Relaxed structures from a DFT study of the gas-phase ligand exchange HfF4 + AlH3 → HfHF3 + AlH2F

They can include metastable forms and fragments. Learned potentials proposed many of the starting structures.

A free molecule (3 F, 1 H and 1 Hf atoms, singlet), relaxed in ωB97X-D3(BJ):
5
pbc="F F F"
Hf 0.018 -0.025 -0.013
F -1.215 -1.296 -0.7
F 1.078 0.738 -1.392
F 1.09 -0.761 1.373
H -0.971 1.343 0.733

The products' complex (1 Al, 4 F, 3 H and 1 Hf atoms, singlet), relaxed in ωB97X-D3(BJ):
9
pbc="F F F"
Hf 0.314 0.056 -1.288
F 0.788 0.729 0.69
F -0.388 -1.161 -2.561
F -0.959 -0.822 0.164
F 2.157 0.024 -1.718
Al -0.404 -0.122 1.757
H 0.342 -1.251 2.559
H -1.481 0.899 2.274
H -0.369 1.648 -1.879

An intermediate (1 Al, 4 F, 3 H and 1 Hf atoms, singlet), relaxed in ωB97X-D3(BJ):
9
pbc="F F F"
Hf 1.188 0.51 -0.159
F 2.726 -0.46 -0.729
F 1.704 1.197 1.529
F 0.101 -1.268 -0.316
F 1.025 1.876 -1.461
Al -1.569 -0.688 0.206
H -0.795 0.81 0.361
H -1.874 -1.291 1.629
H -2.507 -0.687 -1.06
